Relaxed structures from a DFT study of Ar on Ir's site at the 1/2⟨110⟩ edge dislocation in Ir (Fm-3m)

They can include metastable forms and reference structures, such as a clean host or a free molecule. Learned potentials proposed many of the starting structures, and made any amorphous part.

The defect in the dipole's cell (ArIr743), relaxed in PBEsol with the first 502 atoms held:
744
Lattice="42.242 0 0 0.0701 26.5451 2.3458 0 0 9.383" pbc="T T T"
Ir 19.674 1.133 0.743
Ir 16.853 1.278 0.72
Ir 14.026 1.4 0.69
Ir 28.224 7.383 0.734
Ir 30.926 7.353 0.733
Ir 33.63 7.372 0.733
Ir 36.332 7.435 0.734
Ir 25.526 7.457 0.736
Ir 39.026 7.532 0.736
Ir 22.84 7.565 0.741
Ir 41.702 7.654 0.747
Ir 30.897 0.72 0.81
Ir 33.708 0.748 0.805
Ir 28.086 0.762 0.802
Ir 36.507 0.834 0.788
Ir 25.286 0.861 0.784
Ir 22.484 0.992 0.763
Ir 39.303 0.955 0.769
Ir 42.103 1.085 0.75
Ir 20.177 7.7 0.76
Ir 2.107 7.796 0.775
Ir 17.555 7.863 0.803
Ir 4.707 7.96 0.83
Ir 7.276 8.044 0.896
Ir 9.841 8.022 0.949
Ir 12.414 8.031 0.931
Ir 14.977 8.009 0.867
Ir 6.8 3.602 1.431
Ir 9.733 3.622 1.377
Ir 12.665 3.618 1.392
Ir 26.747 3.003 1.547
Ir 23.969 3.109 1.533
Ir 37.836 3.08 1.538
Ir 21.181 3.238 1.515
Ir 40.616 3.198 1.523
Ir 1.162 3.329 1.503
Ir 18.383 3.382 1.49
Ir 3.962 3.468 1.474
Ir 15.565 3.534 1.456
Ir 26.924 9.634 1.507
Ir 29.598 9.582 1.502
Ir 32.273 9.576 1.502
Ir 34.949 9.616 1.505
Ir 24.257 9.728 1.515
Ir 37.622 9.698 1.511
Ir 40.283 9.813 1.522
Ir 0.686 9.95 1.541
Ir 21.604 9.854 1.529
Ir 32.251 16.246 1.454
Ir 27.051 16.293 1.478
Ir 29.657 16.252 1.456
Ir 34.857 16.272 1.474
Ir 24.436 16.409 1.514
Ir 37.472 16.372 1.509
Ir 21.813 16.566 1.547
Ir 29.52 2.937 1.554
Ir 32.292 2.931 1.555
Ir 35.063 2.984 1.55
Ir 18.97 10.005 1.554
Ir 13.737 10.248 1.623
Ir 16.351 10.158 1.589
Ir 19.172 16.71 1.567
Ir 8.284 5.759 2.011
Ir 11.192 5.761 1.983
Ir 14.15 5.728 2.069
Ir 30.959 18.503 2.138
Ir 17.116 5.632 2.23
Ir 5.264 5.703 2.182
Ir 25.824 18.547 2.247
Ir 28.391 18.484 2.179
Ir 33.528 18.474 2.174
Ir 36.094 18.517 2.24
Ir 30.916 5.138 2.314
Ir 25.435 5.249 2.306
Ir 28.178 5.171 2.312
Ir 33.652 5.159 2.313
Ir 36.393 5.227 2.308
Ir 39.138 5.327 2.3
Ir 22.684 5.359 2.296
Ir 41.892 5.447 2.288
Ir 19.923 5.49 2.277
Ir 2.424 5.579 2.26
Ir 28.289 11.823 2.272
Ir 30.942 11.795 2.265
Ir 33.597 11.81 2.27
Ir 25.635 11.898 2.285
Ir 36.253 11.873 2.282
Ir 22.99 12.017 2.301
Ir 38.904 11.98 2.296
Ir 20.355 12.164 2.323
Ir 23.235 18.714 2.306
Ir 20.597 18.867 2.339
Ir 21.048 25.434 2.341
Ir 18.241 25.573 2.321
Ir 17.726 12.317 2.352
Ir 29.523 25.076 2.418
Ir 32.396 25.071 2.42
Ir 35.229 25.132 2.395
Ir 26.69 25.154 2.39
Ir 23.864 25.29 2.364
Ir 38.052 25.254 2.368
Ir 29.635 14.025 3.025
Ir 32.262 14.019 3.023
Ir 27.004 14.073 3.048
Ir 34.894 14.053 3.044
Ir 26.686 0.806 3.139
Ir 35.109 0.785 3.143
Ir 23.885 0.924 3.119
Ir 37.904 0.892 3.124
Ir 40.702 1.019 3.105
Ir 21.08 1.062 3.099
Ir 18.266 1.205 3.077
Ir 15.44 1.345 3.052
Ir 26.874 7.415 3.08
Ir 29.575 7.362 3.079
Ir 32.278 7.357 3.079
Ir 34.981 7.399 3.079
Ir 24.181 7.507 3.083
Ir 37.68 7.48 3.08
Ir 21.505 7.63 3.094
Ir 40.367 7.59 3.086
Ir 0.788 7.722 3.104
Ir 18.86 7.777 3.123
Ir 3.413 7.877 3.145
Ir 37.529 14.145 3.074
Ir 24.372 14.179 3.08
Ir 21.742 14.33 3.109
Ir 19.109 14.479 3.132
Ir 19.435 21.139 3.143
Ir 29.49 0.733 3.153
Ir 32.305 0.725 3.155
Ir 16.264 7.949 3.179
Ir 5.994 8.019 3.209
Ir 13.695 8.034 3.247
Ir 36.879 20.834 3.233
Ir 25.017 20.865 3.222
Ir 22.2 21.005 3.166
Ir 8.557 8.041 3.273
Ir 11.129 8.018 3.297
Ir 28.017 20.781 3.396
Ir 33.872 20.767 3.407
Ir 30.95 20.757 3.455
Ir 8.262 3.624 3.741
Ir 11.193 3.619 3.722
Ir 19.783 3.308 3.849
Ir 2.56 3.398 3.836
Ir 5.374 3.54 3.803
Ir 16.979 3.456 3.82
Ir 14.134 3.597 3.773
Ir 28.261 9.602 3.85
Ir 30.936 9.573 3.847
Ir 33.611 9.59 3.849
Ir 30.954 16.247 3.798
Ir 25.744 16.341 3.842
Ir 28.356 16.264 3.81
Ir 33.552 16.252 3.807
Ir 36.164 16.313 3.837
Ir 30.906 2.926 3.9
Ir 28.134 2.964 3.897
Ir 33.677 2.951 3.899
Ir 36.449 3.028 3.89
Ir 25.36 3.052 3.886
Ir 39.225 3.137 3.877
Ir 22.576 3.172 3.871
Ir 42.009 3.262 3.859
Ir 25.59 9.676 3.856
Ir 36.286 9.652 3.853
Ir 22.928 9.787 3.867
Ir 38.954 9.752 3.861
Ir 20.285 9.927 3.886
Ir 41.608 9.879 3.876
Ir 17.659 10.085 3.916
Ir 38.783 16.446 3.872
Ir 23.126 16.487 3.878
Ir 20.495 16.641 3.904
Ir 17.845 16.773 3.92
Ir 20.944 23.258 3.926
Ir 18.154 23.39 3.906
Ir 15.043 10.213 3.953
Ir 35.338 22.936 3.996
Ir 26.57 22.961 3.989
Ir 23.743 23.113 3.952
Ir 38.165 23.075 3.957
Ir 29.488 22.9 4.053
Ir 32.415 22.896 4.056
Ir 9.744 5.763 4.33
Ir 6.777 5.737 4.43
Ir 12.648 5.752 4.35
Ir 15.676 5.691 4.517
Ir 29.673 18.494 4.498
Ir 32.246 18.492 4.493
Ir 24.061 5.301 4.647
Ir 37.765 5.274 4.65
Ir 21.305 5.423 4.634
Ir 40.514 5.385 4.641
Ir 1.031 5.513 4.623
Ir 3.833 5.646 4.58
Ir 18.526 5.561 4.604
Ir 29.616 11.803 4.613
Ir 32.269 11.797 4.612
Ir 34.925 11.836 4.621
Ir 26.962 11.855 4.624
Ir 37.58 11.921 4.634
Ir 24.311 11.953 4.638
Ir 27.109 18.498 4.558
Ir 34.81 18.48 4.551
Ir 24.535 18.626 4.624
Ir 37.382 18.587 4.618
Ir 29.547 5.148 4.66
Ir 32.284 5.142 4.66
Ir 26.807 5.205 4.655
Ir 35.022 5.188 4.657
Ir 40.225 12.045 4.651
Ir 21.671 12.089 4.657
Ir 19.04 12.241 4.683
Ir 16.41 12.382 4.713
Ir 21.922 18.794 4.672
Ir 19.265 18.933 4.693
Ir 25.277 25.217 4.721
Ir 36.641 25.188 4.726
Ir 39.46 25.323 4.703
Ir 22.454 25.363 4.698
Ir 19.644 25.504 4.677
Ir 16.84 25.638 4.656
Ir 28.104 25.104 4.752
Ir 30.959 25.069 4.769
Ir 33.817 25.09 4.755
Ir 19.675 1.132 5.434
Ir 42.103 1.085 5.442
Ir 16.853 1.279 5.411
Ir 14.027 1.4 5.381
Ir 28.224 7.383 5.425
Ir 30.926 7.353 5.424
Ir 33.63 7.372 5.425
Ir 36.332 7.435 5.425
Ir 25.526 7.457 5.427
Ir 39.026 7.532 5.428
Ir 22.84 7.565 5.433
Ir 41.702 7.653 5.439
Ir 28.32 14.043 5.38
Ir 30.949 14.017 5.367
Ir 33.577 14.03 5.377
Ir 25.687 14.118 5.41
Ir 36.212 14.091 5.404
Ir 38.845 14.211 5.434
Ir 23.057 14.252 5.441
Ir 30.897 0.719 5.501
Ir 33.708 0.748 5.496
Ir 28.086 0.762 5.494
Ir 36.507 0.834 5.479
Ir 25.286 0.861 5.475
Ir 22.484 0.992 5.455
Ir 39.303 0.955 5.46
Ir 20.177 7.7 5.451
Ir 2.107 7.796 5.467
Ir 17.555 7.863 5.494
Ir 4.706 7.96 5.521
Ir 20.427 14.406 5.467
Ir 17.789 14.546 5.487
Ir 23.603 20.935 5.532
Ir 38.296 20.897 5.538
Ir 20.814 21.075 5.497
Ir 18.057 21.2 5.483
Ir 7.276 8.044 5.588
Ir 9.841 8.022 5.641
Ir 12.414 8.031 5.622
Ir 14.977 8.009 5.559
Ir 26.485 20.814 5.643
Ir 35.393 20.793 5.664
Ir 29.5 20.763 5.789
Ir 32.4 20.757 5.793
Ir 15.564 3.534 6.148
Ir 6.8 3.602 6.122
Ir 9.733 3.622 6.068
Ir 12.665 3.618 6.084
Ir 32.252 16.246 6.146
Ir 29.657 16.252 6.147
Ir 29.52 2.937 6.245
Ir 32.292 2.931 6.246
Ir 26.747 3.003 6.238
Ir 35.063 2.984 6.241
Ir 23.969 3.109 6.225
Ir 37.836 3.08 6.229
Ir 21.181 3.238 6.207
Ir 40.616 3.198 6.214
Ir 1.162 3.329 6.194
Ir 18.384 3.381 6.181
Ir 3.962 3.468 6.166
Ir 26.924 9.634 6.198
Ir 29.598 9.582 6.194
Ir 32.273 9.576 6.193
Ir 34.949 9.616 6.197
Ir 24.257 9.728 6.206
Ir 37.622 9.698 6.203
Ir 40.283 9.813 6.213
Ir 0.686 9.95 6.232
Ir 21.604 9.854 6.221
Ir 18.97 10.005 6.245
Ir 27.051 16.293 6.17
Ir 34.857 16.272 6.165
Ir 24.436 16.409 6.206
Ir 37.472 16.372 6.201
Ir 21.813 16.566 6.238
Ir 13.737 10.248 6.314
Ir 16.351 10.158 6.28
Ir 19.172 16.71 6.259
Ir 25.15 23.037 6.315
Ir 36.757 23.004 6.319
Ir 22.343 23.187 6.283
Ir 19.548 23.326 6.261
Ir 28.011 22.911 6.367
Ir 30.954 22.9 6.408
Ir 33.889 22.899 6.375
Ir 8.284 5.759 6.702
Ir 11.192 5.761 6.675
Ir 14.15 5.728 6.76
Ir 30.959 18.503 6.829
Ir 17.116 5.632 6.922
Ir 5.264 5.703 6.873
Ir 25.824 18.547 6.938
Ir 28.391 18.484 6.871
Ir 33.528 18.475 6.865
Ir 36.094 18.518 6.931
Ir 30.916 5.138 7.006
Ir 25.435 5.249 6.998
Ir 28.178 5.17 7.004
Ir 33.652 5.159 7.005
Ir 36.393 5.227 7
Ir 39.138 5.327 6.992
Ir 22.684 5.359 6.987
Ir 41.892 5.447 6.98
Ir 19.923 5.49 6.968
Ir 2.424 5.579 6.952
Ir 28.289 11.823 6.963
Ir 30.942 11.795 6.957
Ir 33.597 11.81 6.962
Ir 25.635 11.898 6.976
Ir 36.253 11.873 6.973
Ir 22.99 12.017 6.993
Ir 38.904 11.98 6.988
Ir 20.355 12.164 7.015
Ir 17.726 12.317 7.043
Ir 23.235 18.714 6.997
Ir 20.597 18.867 7.031
Ir 21.048 25.434 7.033
Ir 18.241 25.573 7.013
Ir 29.523 25.076 7.109
Ir 32.396 25.071 7.111
Ir 35.229 25.132 7.087
Ir 26.691 25.154 7.082
Ir 23.864 25.29 7.055
Ir 38.052 25.254 7.06
Ir 15.44 1.345 7.743
Ir 29.635 14.025 7.717
Ir 32.262 14.019 7.715
Ir 27.004 14.073 7.74
Ir 34.894 14.053 7.735
Ir 29.49 0.733 7.845
Ir 32.305 0.726 7.846
Ir 26.686 0.806 7.831
Ir 35.109 0.785 7.834
Ir 23.885 0.924 7.811
Ir 37.904 0.892 7.816
Ir 40.702 1.019 7.797
Ir 21.08 1.062 7.791
Ir 18.266 1.205 7.769
Ir 26.874 7.415 7.772
Ir 29.575 7.362 7.77
Ir 32.278 7.357 7.77
Ir 34.981 7.399 7.771
Ir 24.181 7.507 7.775
Ir 37.68 7.48 7.772
Ir 21.505 7.63 7.786
Ir 40.367 7.59 7.777
Ir 0.788 7.722 7.796
Ir 18.86 7.777 7.815
Ir 3.413 7.877 7.837
Ir 37.529 14.145 7.766
Ir 24.372 14.179 7.771
Ir 21.742 14.33 7.801
Ir 19.109 14.479 7.824
Ir 19.435 21.139 7.835
Ir 16.264 7.949 7.87
Ir 5.994 8.019 7.9
Ir 13.695 8.034 7.938
Ir 36.879 20.834 7.925
Ir 25.017 20.865 7.913
Ir 22.2 21.005 7.857
Ir 8.558 8.041 7.964
Ir 11.129 8.018 7.988
Ir 28.017 20.781 8.088
Ir 30.95 20.757 8.147
Ir 33.872 20.767 8.099
Ir 8.262 3.625 8.433
Ir 11.194 3.619 8.413
Ir 19.783 3.308 8.541
Ir 2.56 3.398 8.527
Ir 5.374 3.54 8.494
Ir 16.979 3.456 8.511
Ir 14.134 3.597 8.465
Ir 28.261 9.602 8.542
Ir 30.935 9.573 8.539
Ir 33.611 9.59 8.54
Ir 25.59 9.676 8.547
Ir 36.286 9.652 8.545
Ir 30.954 16.247 8.49
Ir 25.744 16.341 8.533
Ir 28.356 16.264 8.501
Ir 33.552 16.252 8.499
Ir 36.164 16.312 8.528
Ir 30.906 2.926 8.592
Ir 28.134 2.964 8.589
Ir 33.677 2.951 8.591
Ir 36.449 3.028 8.582
Ir 25.359 3.052 8.578
Ir 39.225 3.137 8.568
Ir 22.576 3.172 8.562
Ir 42.009 3.262 8.551
Ir 22.928 9.787 8.558
Ir 38.954 9.752 8.553
Ir 20.285 9.927 8.577
Ir 41.608 9.879 8.567
Ir 17.659 10.085 8.608
Ir 15.043 10.213 8.644
Ir 38.783 16.446 8.564
Ir 23.126 16.487 8.569
Ir 20.495 16.641 8.596
Ir 17.845 16.773 8.612
Ir 23.743 23.113 8.644
Ir 38.165 23.075 8.649
Ir 20.944 23.258 8.617
Ir 18.154 23.39 8.598
Ir 29.487 22.9 8.744
Ir 32.415 22.896 8.747
Ir 35.338 22.936 8.687
Ir 26.57 22.961 8.68
Ir 9.744 5.764 9.022
Ir 12.648 5.752 9.041
Ir 6.776 5.737 9.122
Ir 15.676 5.691 9.209
Ir 27.109 18.498 9.25
Ir 29.673 18.494 9.189
Ir 32.246 18.492 9.185
Ir 34.81 18.48 9.243
Ir 26.807 5.205 9.347
Ir 35.022 5.188 9.348
Ir 24.061 5.301 9.339
Ir 37.765 5.274 9.342
Ir 21.305 5.423 9.326
Ir 40.515 5.385 9.332
Ir 1.031 5.513 9.315
Ir 3.833 5.646 9.271
Ir 18.526 5.561 9.295
Ir 29.616 11.803 9.304
Ir 32.269 11.797 9.303
Ir 34.925 11.836 9.313
Ir 26.962 11.855 9.315
Ir 37.58 11.921 9.326
Ir 24.311 11.953 9.33
Ir 40.225 12.045 9.342
Ir 21.671 12.089 9.349
Ir 24.535 18.626 9.316
Ir 37.382 18.586 9.31
Ir 16.84 25.638 9.348
Ir 29.547 5.148 9.351
Ir 32.284 5.142 9.352
Ir 19.04 12.241 9.374
Ir 16.41 12.382 9.404
Ir 21.922 18.794 9.363
Ir 19.265 18.933 9.385
Ir 28.104 25.105 9.444
Ir 33.817 25.09 9.447
Ir 25.277 25.217 9.413
Ir 36.641 25.188 9.417
Ir 39.46 25.323 9.395
Ir 22.454 25.363 9.389
Ir 19.644 25.504 9.369
Ir 30.959 25.069 9.461
Ir 28.32 14.043 10.071
Ir 30.949 14.017 10.059
Ir 33.577 14.03 10.068
Ir 25.687 14.118 10.101
Ir 36.212 14.091 10.096
Ir 38.845 14.211 10.126
Ir 23.057 14.252 10.132
Ir 20.427 14.406 10.159
Ir 17.789 14.546 10.179
Ir 23.603 20.935 10.224
Ir 38.296 20.897 10.23
Ir 20.814 21.075 10.189
Ir 18.057 21.2 10.175
Ir 26.485 20.814 10.335
Ir 35.392 20.793 10.356
Ir 29.5 20.763 10.481
Ir 32.401 20.757 10.484
Ir 25.15 23.037 11.006
Ir 36.757 23.004 11.011
Ir 22.343 23.187 10.975
Ir 19.548 23.326 10.952
Ir 28.011 22.911 11.059
Ir 30.954 22.9 11.099
Ir 33.889 22.899 11.067
Ir 2.665 1.222 0.731
Ir 5.487 1.355 0.706
Ir 8.316 1.442 0.677
Ir 11.184 1.452 0.67
Ir 40.093 16.522 1.542
Ir 3.312 10.098 1.57
Ir 5.931 10.22 1.607
Ir 8.541 10.267 1.633
Ir 11.138 10.27 1.638
Ir 0.486 16.66 1.562
Ir 3.139 16.782 1.579
Ir 5.788 16.82 1.572
Ir 16.516 16.828 1.58
Ir 8.517 16.88 1.578
Ir 11.176 16.942 1.591
Ir 13.849 16.905 1.584
Ir 41.544 12.114 2.315
Ir 1.935 12.259 2.34
Ir 38.677 18.672 2.3
Ir 41.316 18.821 2.337
Ir 40.862 25.39 2.347
Ir 1.421 25.524 2.327
Ir 4.218 25.655 2.308
Ir 15.442 25.697 2.3
Ir 7.017 25.754 2.289
Ir 9.827 25.807 2.28
Ir 12.641 25.781 2.283
Ir 4.568 12.388 2.37
Ir 15.095 12.432 2.384
Ir 7.204 12.472 2.399
Ir 9.836 12.495 2.417
Ir 12.463 12.489 2.411
Ir 1.721 18.95 2.352
Ir 4.36 19.049 2.355
Ir 17.929 18.993 2.352
Ir 15.231 19.092 2.356
Ar 7.133 19.171 2.361
Ir 9.906 19.169 2.358
Ir 12.553 19.151 2.358
Ir 6.9 1.408 3.033
Ir 12.614 1.44 3.023
Ir 9.745 1.452 3.015
Ir 1.26 1.155 3.087
Ir 4.074 1.291 3.066
Ir 40.16 14.283 3.102
Ir 0.552 14.429 3.126
Ir 3.193 14.558 3.145
Ir 16.467 14.604 3.149
Ir 0.218 21.096 3.148
Ir 2.969 21.214 3.133
Ir 13.946 21.342 3.127
Ir 16.686 21.253 3.131
Ir 5.676 21.368 3.146
Ir 8.514 21.439 3.141
Ir 11.213 21.386 3.12
Ir 5.845 14.65 3.161
Ir 8.507 14.705 3.172
Ir 11.16 14.722 3.173
Ir 13.814 14.687 3.164
Ir 39.698 20.963 3.169
Ir 2.001 10.023 3.9
Ir 4.622 10.169 3.935
Ir 41.411 16.593 3.9
Ir 1.815 16.726 3.917
Ir 4.496 16.853 3.917
Ir 12.509 16.931 3.934
Ir 15.181 16.872 3.929
Ir 9.815 16.96 3.924
Ir 40.96 23.215 3.93
Ir 1.498 23.346 3.912
Ir 4.271 23.471 3.9
Ir 15.377 23.502 3.892
Ir 7.057 23.558 3.883
Ir 9.845 23.609 3.886
Ir 12.61 23.58 3.884
Ir 7.238 10.254 3.969
Ir 9.84 10.272 3.985
Ir 12.435 10.264 3.979
Ir 7.153 16.855 3.972
Ir 5.618 25.712 4.645
Ir 14.043 25.747 4.638
Ir 8.419 25.79 4.629
Ir 11.229 25.796 4.625
Ir 0.619 12.187 4.672
Ir 3.251 12.331 4.699
Ir 5.885 12.436 4.731
Ir 13.778 12.467 4.744
Ir 39.988 18.75 4.667
Ir 0.393 18.889 4.695
Ir 3.074 19.006 4.711
Ir 16.585 19.046 4.7
Ir 13.895 19.127 4.706
Ir 11.191 19.165 4.715
Ir 42.263 25.459 4.684
Ir 2.826 25.584 4.661
Ir 8.522 12.487 4.757
Ir 11.149 12.5 4.761
Ir 5.744 19.092 4.758
Ir 8.517 19.153 4.762
Ir 2.667 1.221 5.421
Ir 5.489 1.355 5.395
Ir 8.314 1.442 5.366
Ir 11.182 1.45 5.359
Ir 7.095 21.329 5.443
Ir 41.477 14.356 5.46
Ir 1.872 14.496 5.482
Ir 4.519 14.614 5.498
Ir 7.176 14.678 5.521
Ir 9.834 14.723 5.519
Ir 12.487 14.71 5.515
Ir 15.141 14.651 5.502
Ir 41.083 21.031 5.501
Ir 1.597 21.157 5.485
Ir 4.342 21.269 5.477
Ir 15.315 21.302 5.474
Ir 9.842 21.389 5.468
Ir 12.576 21.369 5.469
Ir 40.093 16.52 6.233
Ir 5.672 23.512 6.231
Ir 13.992 23.546 6.232
Ir 16.765 23.45 6.245
Ir 8.446 23.583 6.223
Ir 11.224 23.597 6.232
Ir 3.313 10.099 6.263
Ir 5.931 10.22 6.3
Ir 8.541 10.268 6.326
Ir 11.137 10.271 6.33
Ir 0.488 16.662 6.254
Ir 3.142 16.781 6.266
Ir 16.516 16.826 6.271
Ir 5.815 16.873 6.284
Ir 8.495 16.93 6.287
Ir 11.175 16.94 6.279
Ir 13.847 16.907 6.276
Ir 39.563 23.146 6.288
Ir 0.111 23.281 6.266
Ir 2.889 23.406 6.253
Ir 41.544 12.114 7.006
Ir 1.935 12.258 7.031
Ir 38.678 18.672 6.992
Ir 41.309 18.822 7.028
Ir 1.726 18.95 7.043
Ir 17.927 18.994 7.044
Ir 4.408 19.056 7.047
Ir 7.128 19.132 7.048
Ir 15.238 19.091 7.048
Ir 9.853 19.167 7.05
Ir 12.547 19.151 7.049
Ir 40.862 25.391 7.039
Ir 1.421 25.525 7.019
Ir 4.218 25.65 7.001
Ir 7.017 25.746 6.986
Ir 15.442 25.697 6.992
Ir 9.826 25.802 6.973
Ir 12.641 25.782 6.975
Ir 4.567 12.392 7.06
Ir 15.095 12.432 7.075
Ir 7.204 12.479 7.086
Ir 9.836 12.5 7.107
Ir 12.463 12.488 7.102
Ir 6.901 1.408 7.727
Ir 12.612 1.438 7.713
Ir 9.743 1.452 7.705
Ir 1.262 1.154 7.778
Ir 4.076 1.29 7.755
Ir 40.16 14.283 7.793
Ir 0.551 14.427 7.816
Ir 3.192 14.558 7.832
Ir 16.467 14.604 7.841
Ir 0.222 21.095 7.838
Ir 2.971 21.216 7.83
Ir 5.72 21.313 7.81
Ir 13.943 21.34 7.818
Ir 16.685 21.254 7.824
Ir 8.468 21.376 7.805
Ir 11.208 21.385 7.817
Ir 5.847 14.657 7.854
Ir 8.506 14.712 7.864
Ir 11.163 14.721 7.861
Ir 13.815 14.686 7.854
Ir 39.697 20.964 7.862
Ir 2.001 10.023 8.591
Ir 4.622 10.169 8.626
Ir 41.409 16.593 8.591
Ir 1.813 16.726 8.609
Ir 4.476 16.831 8.62
Ir 7.156 16.929 8.648
Ir 9.838 16.94 8.629
Ir 12.511 16.931 8.626
Ir 15.183 16.871 8.62
Ir 40.961 23.214 8.622
Ir 1.504 23.344 8.602
Ir 4.281 23.461 8.586
Ir 15.377 23.502 8.584
Ir 7.058 23.564 8.565
Ir 9.835 23.597 8.57
Ir 12.605 23.577 8.574
Ir 7.238 10.254 8.658
Ir 9.841 10.273 8.676
Ir 12.436 10.263 8.67
Ir 5.743 19.096 9.339
Ir 8.513 19.157 9.339
Ir 5.616 25.711 9.335
Ir 14.042 25.746 9.328
Ir 8.421 25.79 9.319
Ir 11.234 25.8 9.318
Ir 0.619 12.185 9.363
Ir 3.254 12.337 9.393
Ir 5.887 12.433 9.421
Ir 8.52 12.484 9.447
Ir 13.778 12.466 9.436
Ir 39.988 18.75 9.359
Ir 0.393 18.888 9.38
Ir 3.075 19.007 9.382
Ir 16.585 19.046 9.393
Ir 13.894 19.126 9.391
Ir 11.19 19.166 9.385
Ir 42.264 25.458 9.375
Ir 2.821 25.588 9.356
Ir 11.147 12.506 9.455
Ir 7.097 21.411 10.112
Ir 41.476 14.356 10.151
Ir 1.868 14.494 10.171
Ir 4.513 14.6 10.185
Ir 7.177 14.682 10.2
Ir 9.837 14.711 10.207
Ir 12.491 14.708 10.205
Ir 15.141 14.651 10.193
Ir 41.086 21.031 10.192
Ir 1.597 21.156 10.177
Ir 4.372 21.251 10.178
Ir 15.313 21.302 10.165
Ir 9.815 21.368 10.169
Ir 12.575 21.367 10.161
Ir 2.893 23.404 10.937
Ir 5.668 23.519 10.924
Ir 13.99 23.545 10.923
Ir 16.765 23.45 10.936
Ir 8.45 23.591 10.915
Ir 11.22 23.595 10.916
Ir 39.563 23.146 10.98
Ir 0.113 23.28 10.957
